Relaxed crystal structures

K3Sm(PO4)2 (P21/m), relaxed in r2SCAN0:
{"group": "P2_1/m", "cell": {"a": 7.38, "b": 5.617, "c": 9.433, "beta": 90.78}, "sites": [["K", "2e", 0.0068, 0.25, 0.1905], ["K", "2e", 0.2981, 0.25, 0.9176], ["K", "2e", 0.8636, 0.25, 0.5923], ["Sm", "2e", 0.5068, 0.25, 0.2909], ["P", "2e", 0.3084, 0.25, 0.5736], ["P", "2e", 0.7329, 0.25, 0.9128], ["O", "2e", 0.2181, 0.25, 0.4258], ["O", "2e", 0.5127, 0.25, 0.5492], ["O", "2e", 0.6761, 0.25, 0.0689], ["O", "2e", 0.9371, 0.25, 0.8993], ["O", "4f", 0.2532, 0.0273, 0.6565], ["O", "4f", 0.346, 0.5277, 0.1607]]}

KBePO4 (Pna21), relaxed in r2SCAN0:
{"group": "Pna2_1", "cell": {"a": 8.305, "b": 8.465, "c": 4.906}, "sites": [["K", "4a", -0.0021, 0.2873, 0.75], ["Be", "4a", 0.3167, 0.411, 0.2612], ["P", "4a", 0.1909, 0.0812, 0.2625], ["O", "4a", 0.0093, 0.0917, 0.2629], ["O", "4a", 0.2591, 0.2384, 0.3581], ["O", "4a", 0.2479, 0.9517, 0.4585], ["O", "4a", 0.2518, 0.0423, 0.9761]]}

LiBePO4 (R3), relaxed in r2SCAN0:
{"group": "R3", "cell": {"a": 12.789, "c": 8.487}, "sites": [["P", "9b", 0.1958, 0.981, 0.75], ["P", "9b", 0.8003, 0.0034, 0.2482], ["Li", "9b", 0.1922, 0.9853, 0.4186], ["Li", "9b", 0.8089, 0.0191, 0.9096], ["Be", "9b", 0.1982, 0.9951, 0.0835], ["Be", "9b", 0.8055, 0.0195, 0.5821], ["O", "9b", 0.2179, 0.1083, 0.7198], ["O", "9b", 0.3171, 0.9849, 0.7495], ["O", "9b", 0.1354, 0.9396, 0.9115], ["O", "9b", 0.1159, 0.8974, 0.619], ["O", "9b", 0.7878, 0.8795, 0.2255], ["O", "9b", 0.6743, -0.0113, 0.2498], ["O", "9b", 0.8738, 0.0848, 0.1126], ["O", "9b", 0.8634, 0.0569, 0.4056]]}

LiMgPO4 (Pnma), relaxed in r2SCAN0:
{"group": "Pnma", "cell": {"a": 10.06, "b": 5.855, "c": 4.649}, "sites": [["Li", "4a", 0, 0, 0], ["Mg", "4c", 0.2773, 0.25, 0.9822], ["P", "4c", 0.0943, 0.25, 0.4167], ["O", "4c", 0.1004, 0.25, 0.7419], ["O", "4c", 0.4524, 0.25, 0.2005], ["O", "8d", 0.1656, 0.0435, 0.2798]]}

Be4(BO4)(PO4) (R3), relaxed in r2SCAN0:
{"group": "R3", "cell": {"a": 12.107, "c": 7.984}, "sites": [["P", "9b", 0.197, 0.9857, 0.75], ["B", "9b", 0.8045, 0.0144, 0.25], ["Be", "9b", 0.1842, 0.9862, 0.4056], ["Be", "9b", 0.7962, 0.0142, 0.9299], ["Be", "9b", 0.1855, 0.9878, 0.0949], ["Be", "9b", 0.7995, 0.0258, 0.5713], ["O", "9b", 0.2134, 0.1195, 0.7502], ["O", "9b", 0.3291, -0.0013, 0.7507], ["O", "9b", 0.1237, 0.9194, 0.9093], ["O", "9b", 0.1227, 0.9149, 0.5929], ["O", "9b", 0.7887, 0.8854, 0.2497], ["O", "9b", 0.6778, 0.0024, 0.2509], ["O", "9b", 0.8726, 0.081, 0.0954], ["O", "9b", 0.875, 0.0825, 0.403]]}

LiBePO4 (I-4), relaxed in r2SCAN0:
{"group": "I-4", "cell": {"a": 4.334, "c": 7.152}, "sites": [["P", "2a", 0, 0, 0], ["Li", "2b", 0, 0, 0.5], ["Be", "2c", 0, 0.5, 0.25], ["O", "8g", 0.1608, 0.2443, 0.1194]]}

LiCaPO4 (P31c), relaxed in r2SCAN0:
{"group": "P31c", "cell": {"a": 7.46, "c": 9.936}, "sites": [["Li", "6c", 0.0411, 0.2338, 0.258], ["Ca", "6c", 0.0162, 0.5329, 0.4808], ["P", "2a", 0, 0, 0.003], ["P", "2b", "1/3", "2/3", 0.187], ["P", "2b", "2/3", "1/3", 0.258], ["O", "2a", 0, 0, 0.1574], ["O", "2b", "1/3", "2/3", 0.3408], ["O", "2b", "2/3", "1/3", 0.1035], ["O", "6c", 0.2243, 0.1208, -0.0502], ["O", "6c", 0.2152, 0.447, 0.1304], ["O", "6c", 0.46, 0.164, 0.3117]]}

LiBePO4 (I-4), relaxed in r2SCAN0:
{"group": "I-4", "cell": {"a": 4.383, "c": 7.069}, "sites": [["P", "2a", 0, 0, 0], ["Li", "2d", 0, 0.5, 0.75], ["Be", "2c", 0, 0.5, 0.25], ["O", "8g", 0.1625, 0.234, 0.1242]]}

LiBePO4 (Pc), relaxed in r2SCAN0:
{"group": "Pn", "cell": {"a": 6.11, "b": 4.76, "c": 4.628, "beta": 90.37}, "sites": [["P", "2a", 0, 0.8157, 0], ["Be", "2a", 0.25, 0.3137, -0.0019], ["Li", "2a", 0.4991, 0.8077, -0.01], ["O", "2a", 0.044, 0.1195, 0.9092], ["O", "2a", 0.9588, 0.8049, 0.325], ["O", "2a", 0.2008, 0.6385, 0.9264], ["O", "2a", 0.7948, 0.717, 0.841]]}

CsBePO4 (Pnma), relaxed in r2SCAN0:
{"group": "Pnma", "cell": {"a": 8.642, "b": 5.125, "c": 8.837}, "sites": [["Cs", "4c", -0.0072, 0.75, 0.3014], ["Be", "4c", 0.3245, 0.25, 0.4107], ["P", "4c", 0.1839, 0.25, 0.0829], ["O", "4c", 0.0095, 0.25, 0.0975], ["O", "4c", 0.2572, 0.25, 0.239], ["O", "8d", 0.2387, 0.0081, -0.0028]]}
